Relaxed structures from a DFT study of an N vacancy near the interface of Si3N4 on Si(111)

They can include metastable forms and reference structures, such as a clean host or a free molecule. Learned potentials proposed many of the starting structures, and made any amorphous part.

A periodic cell (H25N82Si172, charge +3), relaxed in HSE06:
279
Lattice="11.5491 0 0 0 13.3358 0 -0.9832 0.6514 26.3475" pbc="T T T"
Si 1.656 3.385 0.499
Si 7.526 6.521 0.453
Si 11.221 6.71 0.491
Si 3.674 6.999 0.588
Si 11.275 0.304 0.675
Si 1.785 10.206 0.654
Si 5.711 10.2 0.729
Si 3.583 0.191 0.825
Si 5.316 3.737 0.824
Si 9.472 3.372 0.901
Si 9.339 10.251 0.939
Si 7.548 0.196 1.187
Si 1.719 5.704 1.177
Si 11.339 9.02 1.299
Si 7.509 8.859 1.4
Si 3.691 9.152 1.492
Si 1.624 12.417 1.477
Si 3.538 2.411 1.584
Si 7.377 2.525 1.604
Si 9.407 5.654 1.566
Si 5.524 5.888 1.579
Si 5.539 12.396 1.587
Si 11.395 2.388 1.701
Si 9.5 12.433 1.812
Si 1.716 5.709 3.665
Si 11.353 9.033 3.736
Si 7.475 8.992 3.802
Si 3.651 9.083 3.844
Si 3.59 2.418 3.93
Si 9.397 5.708 3.915
Si 5.553 5.79 3.933
Si 1.661 12.424 3.863
Si 5.518 12.42 3.92
Si 7.433 2.446 3.95
Si 11.341 2.388 4.015
Si 9.463 12.408 4.093
Si 1.716 7.919 4.549
Si 3.601 4.649 4.644
Si 11.36 4.637 4.639
Si 9.425 7.951 4.611
Si 3.591 11.297 4.627
Si 7.457 11.259 4.604
Si 1.702 1.277 4.748
Si 5.519 1.309 4.701
Si 7.458 4.65 4.719
Si 5.546 7.994 4.704
Si 11.367 11.229 4.691
Si 9.367 1.321 4.751
Si 1.706 7.92 6.942
Si -0.237 4.618 7.008
Si 3.605 4.62 7.03
Si 9.393 7.947 6.978
Si -0.216 11.287 7.029
Si 3.6 11.299 6.968
Si 7.429 11.291 6.977
Si 1.693 1.29 7.093
Si 5.53 1.312 7.055
Si 9.352 1.301 7.098
Si 7.462 4.635 7.062
Si 5.527 7.979 7.051
Si 1.701 10.156 7.72
Si 9.366 10.184 7.699
Si -0.25 0.194 7.837
Si 1.666 3.527 7.847
Si -0.225 6.833 7.752
Si 3.616 6.825 7.812
Si 7.449 6.859 7.794
Si 5.508 10.21 7.803
Si 3.624 13.494 7.799
Si 5.545 3.533 7.86
Si 9.375 3.515 7.859
Si 7.416 13.504 7.857
Si 1.683 10.19 10.041
Si 9.345 10.188 10.022
Si -0.237 6.819 10.1
Si 7.417 6.842 10.143
Si 3.626 13.483 10.133
Si 1.639 3.531 10.223
Si 5.565 3.53 10.247
Si 9.34 3.489 10.234
Si 3.627 6.793 10.182
Si 5.489 10.206 10.165
Si 7.388 13.495 10.249
Si -0.261 13.566 10.207
Si -0.263 9.08 10.691
Si 3.605 2.381 10.825
Si 3.551 9.036 10.829
Si 7.437 9.08 10.828
Si 9.351 5.744 10.869
Si 1.684 12.408 10.865
Si 9.361 12.38 10.856
Si 1.676 5.762 11.005
Si 7.436 2.359 11.146
Si -0.291 2.455 11.111
Si 5.554 5.738 11.118
Si 5.46 12.378 11.111
Si -0.314 9.076 12.975
Si 3.578 2.388 13.122
Si 3.443 9.049 13.14
Si 7.373 9.096 13.145
Si 9.344 5.798 13.19
Si 9.338 12.351 13.174
Si 1.633 12.468 13.202
Si 1.75 5.796 13.392
Si -0.334 2.568 13.549
Si 5.364 12.334 13.548
Si 7.434 2.315 13.618
Si 5.602 5.75 13.573
Si -0.249 11.255 13.838
Si 9.329 8.038 13.855
Si 1.639 1.387 14.009
Si 1.488 8.051 14.04
Si 5.41 8.112 13.99
Si 7.414 11.261 14.008
Si 3.637 4.512 14.091
Si -0.276 5.015 14.206
Si 3.34 11.133 14.15
Si 9.479 1.068 14.266
Si 5.279 1.239 14.314
Si 7.645 4.636 14.354
H 7.614 11.078 15.48
N 9.632 8.182 15.58
N 5.355 8.766 15.604
N 0.048 11.198 15.592
N 1.917 1.498 15.723
N 3.526 3.924 15.707
H 7.159 2.054 15.798
N -0.559 5.822 15.845
N 0.984 8.407 15.77
N 2.917 10.461 15.8
H 9.359 9.091 15.94
N 9.756 13.604 15.859
N 4.743 1.285 16.056
N 8.148 4.692 16.06
H 6.143 8.493 16.184
Si 1.244 10.086 16.249
H 1.516 0.794 16.342
Si 3.299 2.288 16.292
Si -0.468 7.573 16.277
Si 4.22 9.58 16.583
Si 10.849 12.383 16.591
Si 9.752 4.941 16.704
N 7.211 2.141 16.814
H -0.242 3.094 16.766
N 10.41 3.39 17.125
Si 8.683 13.412 17.204
Si 5.891 1.145 17.337
Si 7.151 3.84 17.266
Si 4.044 4.391 17.292
N 6.965 13.003 17.307
H 3.196 7.62 17.463
H 8.117 7.824 17.511
N 5.66 4.466 17.559
N 5.089 10.639 17.647
N 0.589 13.046 17.626
H 2.051 5.465 17.656
N 9.592 11.917 17.663
N 3.627 8.49 17.763
N 3.185 2.903 17.896
N 10.786 8.12 18.017
N 0.925 10.357 17.971
H 0.252 0.53 18.125
N 2.974 5.55 18.066
Si 6.518 11.525 18.059
N 9.541 5.775 18.203
Si 9.224 7.405 18.362
N 9.332 0.996 18.52
Si 9.688 2.658 18.463
N 7.737 10.35 18.502
H 3.46 13.006 18.532
N 8.184 3.539 18.683
Si 1.291 11.884 18.656
H 10.195 5.457 18.907
N 5.02 1.414 18.973
Si 0.003 9.3 19.003
N 3.054 12.189 18.996
Si 9.157 11.177 19.106
Si 4.419 11.06 19.163
N 6.093 8.05 19.335
Si 4.41 8.317 19.257
Si 3.72 2.583 19.435
H 7.164 0.967 19.498
N 5.74 12.073 19.528
Si 7.288 9.209 19.636
H -0.024 3.501 19.662
N -0.644 2.711 19.799
Si 3.047 5.603 19.773
Si 8.513 0.557 19.936
H 1.567 1.87 20.038
N 8.433 7.763 19.97
N 10.252 10.103 19.98
Si 7.734 4.161 20.158
N 3.671 7.141 20.192
N 4.114 9.75 20.21
Si 5.469 13.627 20.168
N 4.001 4.173 20.332
N 6.575 5.401 20.297
N 1.106 9.019 20.318
N 8.461 12.241 20.309
N 1.055 11.992 20.364
Si 6.812 6.998 20.466
N 2.447 1.948 20.552
N 1.516 6.132 20.602
Si 2.154 7.746 20.834
H 9.04 7.894 20.784
Si 2.716 12.391 20.847
N 9.223 4.429 20.974
N 8.905 1.605 21.236
Si 9.99 2.888 21.228
N 6.683 3.207 21.178
Si 5.479 4.413 21.225
N 7.1 9.868 21.176
Si 1.196 10.516 21.325
N 4.125 13.197 21.295
N 6.382 0.643 21.583
Si 7.65 11.449 21.69
Si 10.152 10.034 21.771
Si 3.711 9.722 21.94
Si 7.389 1.916 21.983
N 2.698 11.088 21.967
Si 2.069 2.552 22.148
N 0.997 3.927 22.092
Si 0.935 5.603 22.103
N 6.526 7.315 22.151
N 2.635 8.432 22.355
Si 9.524 5.026 22.492
Si 6.497 8.945 22.517
N 0.074 10.43 22.534
Si 5.313 13.081 22.537
N 9.025 11.055 22.576
N -0.664 6.051 22.655
N 9.618 8.592 22.745
N 5.329 4.944 22.928
N 6.411 11.853 22.921
N 4.983 9.57 23.017
N 10.081 3.353 23.087
N 0.86 1.757 23.189
N 3.421 2.802 23.229
H 2.873 5.754 23.225
N 8.202 5.52 23.33
N 1.927 6.071 23.415
Si 6.589 6.107 23.415
Si 0.233 3.383 23.51
N 7.663 1.998 23.682
Si 10.554 7.432 23.688
Si 2.053 7.723 23.836
Si 8.845 9.808 23.768
N 7.204 9.489 24.039
Si 5.884 10.632 24.046
N 4.912 13.806 23.995
Si 4.46 3.974 24.052
N 0.448 8.244 24.162
Si 0.116 9.957 24.196
Si 3.675 1.574 24.434
Si 9.172 2.585 24.502
Si 6.324 1.386 24.581
Si 0.7 1.628 24.901
N 10.088 10.102 24.895
H 1.931 11.284 24.935
N 5.118 2.597 25.04
Si 8.47 5.697 25.03
H 3.904 8.411 25.049
N 10.395 1.392 25.248
N 0.647 3.414 25.164
N 6.844 6.433 25.156
N 9.767 6.874 25.162
N 3.064 7.866 25.206
N 1.056 10.888 25.248
H 4.798 12.182 25.173
H 3.719 5.768 25.347
H 10 11.011 25.328
N 2.327 1.05 25.384
N 5.021 11.208 25.369
N 8.757 3.998 25.485
N 4.043 4.811 25.451
H 7.686 13.256 25.65
H 8.141 11.281 25.845
N 7.073 0.694 25.874
H 5.283 2.893 26.014

A periodic cell (H25N82Si172, charge +3), relaxed in HSE06:
279
Lattice="11.5491 0 0 0 13.3358 0 -0.9832 0.6514 26.3475" pbc="T T T"
Si 1.678 3.362 0.476
Si 7.542 6.505 0.481
Si 11.238 6.7 0.509
Si 3.685 6.986 0.633
Si 11.249 0.273 0.731
Si 1.777 10.204 0.678
Si 5.678 10.195 0.737
Si 5.366 3.663 0.791
Si 3.606 0.184 0.9
Si 9.48 3.329 0.885
Si 9.325 10.229 0.935
Si 7.483 0.156 1.102
Si 1.728 5.684 1.189
Si 11.332 9.011 1.31
Si 7.489 8.848 1.39
Si 3.676 9.139 1.519
Si 1.633 12.407 1.522
Si 3.562 2.409 1.598
Si 7.362 2.474 1.553
Si 9.423 5.623 1.566
Si 5.529 5.822 1.58
Si 5.525 12.364 1.65
Si 11.412 2.379 1.7
Si 9.437 12.423 1.767
Si 1.72 5.693 3.674
Si 11.345 9.023 3.741
Si 7.464 8.985 3.796
Si 3.593 2.415 3.938
Si 7.445 2.423 3.908
Si 9.402 5.686 3.913
Si 5.559 5.777 3.929
Si 3.644 9.075 3.864
Si 1.643 12.41 3.893
Si 11.347 2.38 4.016
Si 5.505 12.402 3.963
Si 9.434 12.407 4.058
Si 11.364 4.625 4.643
Si 1.708 7.907 4.551
Si 9.415 7.936 4.598
Si 7.449 11.246 4.616
Si 5.529 1.306 4.697
Si 9.366 1.312 4.739
Si 3.609 4.641 4.653
Si 7.459 4.623 4.701
Si 5.543 7.978 4.703
Si 11.334 11.224 4.682
Si 3.575 11.284 4.652
Si 1.706 1.27 4.753
Si 1.698 7.91 6.942
Si 5.531 1.306 7.048
Si -0.239 4.608 7.008
Si 3.603 4.614 7.033
Si 7.462 4.62 7.044
Si 9.387 7.937 6.966
Si 5.524 7.968 7.048
Si -0.235 11.28 7.021
Si 3.588 11.286 6.983
Si 7.427 11.279 6.983
Si 1.69 1.283 7.095
Si 9.351 1.29 7.087
Si -0.235 6.823 7.75
Si 1.683 10.148 7.715
Si 9.359 10.17 7.702
Si 1.664 3.52 7.844
Si 9.372 3.504 7.849
Si 3.61 6.819 7.811
Si 7.448 6.844 7.78
Si 5.503 10.197 7.801
Si -0.255 13.521 7.832
Si 3.623 13.487 7.793
Si 5.547 3.525 7.852
Si 7.415 13.497 7.851
Si 1.67 10.181 10.034
Si 9.341 10.177 10.022
Si -0.247 6.812 10.098
Si 7.42 6.834 10.128
Si 3.623 13.477 10.125
Si 1.632 3.526 10.216
Si 5.568 3.525 10.233
Si 9.338 3.484 10.222
Si 3.619 6.789 10.178
Si 5.484 10.193 10.157
Si 7.388 13.489 10.242
Si -0.266 13.558 10.2
Si -0.27 9.07 10.695
Si 3.604 2.379 10.8
Si 3.541 9.031 10.822
Si 7.433 9.069 10.819
Si 9.359 12.372 10.849
Si 9.345 5.734 10.873
Si 1.68 12.4 10.855
Si 1.666 5.756 10.999
Si -0.298 2.448 11.1
Si 7.439 2.355 11.134
Si 5.555 5.735 11.094
Si 5.459 12.366 11.092
Si -0.32 9.069 12.978
Si 3.58 2.398 13.091
Si 3.433 9.045 13.133
Si 7.371 9.09 13.135
Si 9.334 5.794 13.199
Si 9.337 12.342 13.166
Si 1.63 12.463 13.19
Si 1.732 5.794 13.387
Si -0.34 2.565 13.537
Si 5.607 5.758 13.536
Si 5.362 12.319 13.521
Si 7.444 2.314 13.603
Si -0.25 11.249 13.834
Si 9.322 8.036 13.861
Si 1.639 1.39 13.972
Si 3.645 4.536 14.045
Si 1.481 8.045 14.043
Si 5.406 8.112 13.971
Si 7.412 11.254 13.997
Si 3.334 11.129 14.143
Si -0.289 5.01 14.219
Si 9.484 1.057 14.257
Si 5.295 1.232 14.252
Si 7.628 4.638 14.363
H 7.605 11.064 15.469
N 9.621 8.187 15.588
N 5.349 8.748 15.592
N 0.049 11.189 15.589
N 1.935 1.526 15.681
N 3.575 3.963 15.673
H 7.173 2.131 15.783
N 0.977 8.396 15.779
N 2.913 10.452 15.798
N -0.585 5.822 15.859
H 9.35 9.098 15.944
N 9.766 13.589 15.852
N 4.756 1.271 15.992
N 8.097 4.717 16.085
Si 3.34 2.305 16.198
H 6.142 8.482 16.168
Si 1.239 10.075 16.249
H 1.534 0.845 16.323
Si -0.482 7.575 16.287
Si 4.22 9.57 16.568
Si 10.861 12.376 16.589
Si 9.712 4.956 16.717
N 7.178 2.18 16.802
H -0.298 3.1 16.756
N 10.361 3.399 17.127
Si 8.698 13.378 17.19
Si 5.912 1.113 17.259
Si 7.118 3.857 17.308
Si 4.035 4.407 17.28
N 6.975 12.984 17.262
H 3.157 7.64 17.477
H 8.1 7.836 17.526
N 5.098 10.62 17.633
N 0.6 13.048 17.617
N 5.625 4.473 17.671
H 2.006 5.365 17.745
N 9.605 11.91 17.674
N 3.196 2.901 17.807
N 3.634 8.49 17.761
N 10.771 8.127 18.031
N 0.91 10.351 17.971
Si 6.524 11.513 18.037
H 0.268 0.534 18.116
N 2.938 5.505 18.124
N 9.507 5.784 18.222
Si 9.207 7.42 18.377
N 9.283 1 18.496
Si 9.655 2.659 18.468
N 7.74 10.351 18.508
H 3.458 12.973 18.498
Si 1.29 11.875 18.643
N 8.149 3.543 18.718
N 5.035 1.347 18.889
H 10.151 5.451 18.93
Si -0.021 9.313 19.016
N 3.053 12.158 18.964
Si 4.425 11.05 19.145
Si 9.146 11.189 19.125
Si 3.762 2.456 19.266
Si 4.412 8.339 19.26
N 6.091 8.068 19.372
H 7.114 0.939 19.481
N 5.743 12.064 19.502
H 0.027 3.393 19.643
Si 7.279 9.24 19.669
N -0.667 2.671 19.788
Si 2.992 5.678 19.816
Si 8.475 0.559 19.915
N 8.434 7.79 19.989
N 10.236 10.124 20.003
Si 7.712 4.16 20.204
N 3.64 7.188 20.189
N 4.102 9.766 20.216
Si 5.478 13.606 20.154
N 6.551 5.422 20.323
N 1.082 9.045 20.335
N 8.433 12.255 20.316
H 1.793 1.531 20.378
N 1.065 11.997 20.355
N 2.613 2.11 20.491
Si 6.83 7.021 20.499
N 3.873 4.23 20.608
N 1.494 6.176 20.659
H 9.046 7.912 20.801
Si 2.73 12.322 20.832
Si 2.131 7.788 20.856
N 9.212 4.396 21.01
N 8.86 1.61 21.192
Si 9.984 2.854 21.217
N 7.071 9.921 21.198
N 4.09 13.197 21.237
N 6.658 3.237 21.253
Si 1.163 10.532 21.344
Si 5.517 4.497 21.36
N 6.326 0.68 21.579
Si 2.731 3.308 21.701
Si 7.594 11.509 21.723
Si 10.115 10.074 21.8
Si 7.385 1.909 22.016
N 1.142 3.933 22.05
Si 3.702 9.715 21.956
N 2.678 11.072 21.988
Si 0.943 5.617 22.166
N 6.615 7.36 22.182
N 2.623 8.429 22.374
Si 9.589 4.978 22.519
Si 6.502 8.985 22.547
N 0.043 10.476 22.552
N 8.982 11.102 22.599
Si 5.2 13.202 22.574
N -0.661 6.063 22.652
N 9.6 8.633 22.78
N 6.309 11.943 22.95
N 10.267 3.233 23.029
N 5.362 5.088 22.975
N 4.971 9.579 23.03
N 3.476 3.031 23.228
N 1.194 1.558 23.406
Si 0.499 3.158 23.419
N 8.263 5.49 23.351
N 1.979 6.073 23.442
Si 6.666 6.147 23.444
N 7.738 1.888 23.684
Si 10.557 7.451 23.696
Si 8.826 9.861 23.805
N 4.622 0.725 23.919
Si 2.072 7.724 23.865
Si 2.963 1.519 24.013
Si 4.557 4.062 24.122
N 7.176 9.567 24.062
Si 5.825 10.689 24.058
H 1.947 5.436 24.231
N 0.455 8.272 24.154
Si 0.113 9.98 24.213
Si 6.189 1.5 24.549
Si 9.223 2.533 24.466
N 10.086 10.138 24.912
N 5.624 3.017 24.952
H 1.946 11.273 24.977
Si 0.619 1.571 25.088
N 0.66 3.39 25.129
Si 8.529 5.673 25.052
H 3.943 8.331 25.082
N 6.909 6.432 25.18
N 9.807 6.867 25.175
H 4.749 12.242 25.225
N 10.374 1.36 25.294
H 6.384 3.575 25.335
N 3.047 7.889 25.25
N 1.054 10.901 25.272
H 3.697 5.824 25.415
H 10.012 11.037 25.368
N 4.936 11.249 25.373
N 2.248 1.028 25.526
N 8.796 3.957 25.459
N 3.981 4.854 25.489
H 7.467 13.176 25.501
H 8.126 11.255 25.842
N 6.797 13.883 25.762

A periodic cell (H25N82Si172, charge +2, net moment 1 μB), relaxed in HSE06:
279
Lattice="11.5491 0 0 0 13.3358 0 -0.9832 0.6514 26.3475" pbc="T T T"
Si 7.51 6.564 0.447
Si 1.649 3.282 0.53
Si 11.225 6.728 0.494
Si 11.144 0.376 0.612
Si 3.656 6.999 0.596
Si 1.786 10.259 0.634
Si 5.711 10.198 0.723
Si 5.334 3.741 0.832
Si 3.689 0.185 0.872
Si 9.452 3.426 0.906
Si 9.345 10.264 0.934
Si 7.562 0.175 1.14
Si 1.712 5.657 1.146
Si 11.35 9.042 1.29
Si 1.591 12.514 1.343
Si 7.515 8.877 1.399
Si 3.676 9.168 1.483
Si 3.569 2.406 1.611
Si 7.383 2.514 1.603
Si 9.392 5.692 1.572
Si 5.52 5.899 1.578
Si 5.588 12.372 1.632
Si 11.356 2.395 1.718
Si 9.497 12.438 1.825
Si 1.71 5.704 3.646
Si 11.356 9.047 3.727
Si 7.473 9.001 3.804
Si 3.647 9.096 3.835
Si 1.655 12.447 3.77
Si 3.594 2.422 3.947
Si 7.431 2.447 3.948
Si 9.39 5.73 3.916
Si 5.549 5.798 3.931
Si 11.328 2.4 4.023
Si 5.535 12.415 3.95
Si 9.447 12.412 4.097
Si 1.714 7.919 4.533
Si 11.352 4.648 4.637
Si 3.597 4.656 4.643
Si 9.427 7.968 4.611
Si 3.572 11.318 4.601
Si 7.462 11.256 4.637
Si 1.694 1.274 4.729
Si 5.523 1.312 4.712
Si 7.455 4.656 4.713
Si 5.541 8.003 4.699
Si -0.172 11.253 4.662
Si 9.361 1.323 4.758
Si 1.706 7.923 6.93
Si 3.592 11.307 6.947
Si -0.24 4.627 7.004
Si 3.602 4.626 7.027
Si 5.524 7.985 7.046
Si 9.394 7.957 6.977
Si -0.21 11.297 7.006
Si 7.43 11.289 6.996
Si 1.69 1.291 7.077
Si 5.531 1.314 7.061
Si 9.348 1.304 7.102
Si 7.46 4.639 7.056
Si 1.7 10.161 7.709
Si 9.376 10.192 7.699
Si -0.251 0.197 7.832
Si 1.663 3.528 7.837
Si -0.226 6.839 7.75
Si 3.613 6.83 7.81
Si 7.448 6.864 7.789
Si 5.497 10.215 7.799
Si 3.619 13.497 7.794
Si 5.544 3.537 7.859
Si 9.373 3.52 7.858
Si 7.415 13.506 7.865
Si 1.683 10.192 10.031
Si 9.351 10.19 10.02
Si -0.236 6.822 10.097
Si 7.417 6.844 10.138
Si 3.624 13.485 10.129
Si 1.637 3.53 10.214
Si 5.565 3.531 10.244
Si 9.34 3.492 10.232
Si 3.626 6.794 10.179
Si 5.483 10.207 10.159
Si -0.261 13.566 10.202
Si 7.388 13.496 10.254
Si -0.259 9.082 10.691
Si 3.603 2.382 10.823
Si 3.548 9.036 10.826
Si 7.437 9.083 10.818
Si 9.351 5.746 10.868
Si 1.683 12.408 10.863
Si 9.363 12.381 10.857
Si 1.675 5.76 11.002
Si 7.436 2.361 11.147
Si -0.291 2.456 11.107
Si 5.554 5.738 11.116
Si 5.458 12.378 11.109
Si -0.311 9.074 12.972
Si 3.577 2.387 13.12
Si 3.442 9.045 13.135
Si 7.373 9.093 13.136
Si 9.344 5.796 13.19
Si 9.339 12.348 13.174
Si 1.633 12.465 13.199
Si 1.748 5.792 13.39
Si -0.333 2.565 13.546
Si 5.362 12.331 13.546
Si 7.436 2.314 13.619
Si 5.603 5.743 13.571
Si 9.33 8.038 13.849
Si -0.247 11.251 13.838
Si 1.641 1.384 14.01
Si 1.488 8.046 14.037
Si 5.41 8.105 13.981
Si 7.413 11.257 14.005
Si 3.636 4.509 14.095
Si 3.34 11.128 14.148
Si -0.277 5.013 14.209
Si 9.482 1.065 14.265
Si 5.28 1.238 14.311
Si 7.649 4.633 14.36
H 7.611 11.069 15.475
N 9.634 8.181 15.572
N 5.351 8.748 15.596
N 0.05 11.193 15.591
N 1.918 1.494 15.723
N 3.521 3.924 15.711
H 7.163 2.055 15.801
N -0.56 5.816 15.847
N 0.982 8.399 15.766
N 2.916 10.45 15.794
H 9.36 9.088 15.937
N 9.762 13.606 15.857
N 4.744 1.286 16.05
N 8.155 4.685 16.065
H 6.135 8.47 16.18
Si 1.244 10.076 16.248
H 1.515 0.795 16.345
Si 3.3 2.286 16.295
Si -0.47 7.568 16.276
Si 4.217 9.564 16.576
Si 10.851 12.38 16.589
Si 9.758 4.932 16.716
N 7.213 2.138 16.818
H -0.233 3.088 16.781
N 10.423 3.388 17.145
Si 8.687 13.415 17.203
Si 5.892 1.14 17.332
Si 7.154 3.836 17.273
Si 4.038 4.387 17.301
N 6.967 12.997 17.288
H 3.174 7.612 17.461
H 8.119 7.802 17.498
N 5.659 4.463 17.55
N 5.09 10.621 17.633
N 0.592 13.035 17.626
H 2.034 5.431 17.663
N 9.591 11.915 17.653
N 3.619 8.477 17.754
N 3.185 2.896 17.898
N 10.783 8.114 18.01
N 0.928 10.341 17.969
Si 6.519 11.515 18.037
H 0.248 0.51 18.134
N 2.953 5.534 18.077
N 9.548 5.77 18.211
Si 9.223 7.399 18.361
N 9.342 0.994 18.52
Si 9.698 2.658 18.486
N 7.74 10.342 18.482
H 3.461 12.99 18.524
N 8.192 3.542 18.686
Si 1.296 11.868 18.651
H 10.194 5.449 18.922
N 5.012 1.403 18.957
Si 0.004 9.286 19.004
N 3.056 12.169 18.983
Si 9.157 11.172 19.096
Si 4.42 11.042 19.151
N 6.082 8.047 19.321
Si 4.393 8.302 19.254
Si 3.721 2.582 19.441
H 7.168 0.964 19.452
N 5.738 12.06 19.5
Si 7.277 9.21 19.62
H -0.024 3.493 19.71
N -0.655 2.709 19.836
Si 3.03 5.579 19.79
Si 8.502 0.558 19.931
N 8.428 7.769 19.958
N 10.254 10.098 19.969
H 1.579 1.85 20.075
Si 5.463 13.61 20.141
Si 7.731 4.161 20.161
N 3.642 7.128 20.181
N 4.11 9.738 20.204
N 4.008 4.173 20.321
N 6.581 5.409 20.29
N 1.099 8.982 20.322
N 8.46 12.238 20.289
N 1.062 11.967 20.357
Si 6.811 7.005 20.456
N 2.462 1.97 20.574
N 1.526 6.061 20.68
H 9.03 7.903 20.776
Si 2.722 12.36 20.846
Si 2.134 7.699 20.863
N 9.202 4.416 21.01
N 6.646 3.198 21.128
N 8.877 1.606 21.231
Si 5.476 4.427 21.216
N 7.099 9.875 21.156
Si 9.97 2.88 21.268
Si 1.197 10.49 21.32
N 4.129 13.175 21.275
N 6.4 0.616 21.531
Si 7.654 11.451 21.675
Si 10.152 10.033 21.763
Si 3.71 9.697 21.942
Si 7.35 1.926 21.957
N 2.698 11.062 21.965
N 6.517 7.339 22.128
Si 2.097 2.529 22.195
N 0.954 3.844 22.221
Si 0.92 5.527 22.189
N 2.636 8.403 22.364
Si 9.53 5.014 22.528
Si 6.5 8.963 22.506
N 0.074 10.425 22.524
Si 5.337 13.071 22.503
N 9.03 11.062 22.558
N -0.672 6.051 22.669
N 9.614 8.602 22.736
N 5.341 4.975 22.912
N 6.412 11.838 22.894
N 4.983 9.571 23.016
N 10.053 3.325 23.131
N 0.979 1.619 23.247
N 3.477 2.831 23.222
N 8.202 5.577 23.322
H 2.842 5.694 23.349
Si 6.584 6.147 23.399
N 1.902 6.048 23.485
N 7.565 2.091 23.634
Si 0.189 3.149 23.605
Si 10.546 7.442 23.681
Si 8.851 9.826 23.763
Si 2.044 7.71 23.854
N 4.977 13.826 23.937
N 7.209 9.505 24.026
Si 5.885 10.643 24.043
Si 4.508 4.003 24.054
N 0.442 8.249 24.156
Si 0.122 9.962 24.19
Si 3.821 1.619 24.411
Si 8.99 2.663 24.544
Si 6.345 1.373 24.562
N 10.096 10.13 24.884
H 1.959 11.269 24.915
Si 1.016 1.402 24.996
N 5.192 2.639 25.018
Si 8.433 5.789 25.023
N 6.813 6.519 25.129
H 3.885 8.435 25.063
N 9.746 6.936 25.164
N 3.061 7.866 25.216
N 1.085 10.874 25.232
H 4.836 12.205 25.19
N 0.641 3.18 25.251
H 10.006 11.05 25.296
N 2.651 1.046 25.444
N 9.734 1.43 25.359
H 3.746 5.783 25.363
N 5.005 11.215 25.359
N 8.655 4.124 25.491
N 4.071 4.825 25.456
H 8.033 13.858 25.675
H 8.145 11.284 25.849
N 7.018 13.908 25.824
H 5.336 2.902 26.003
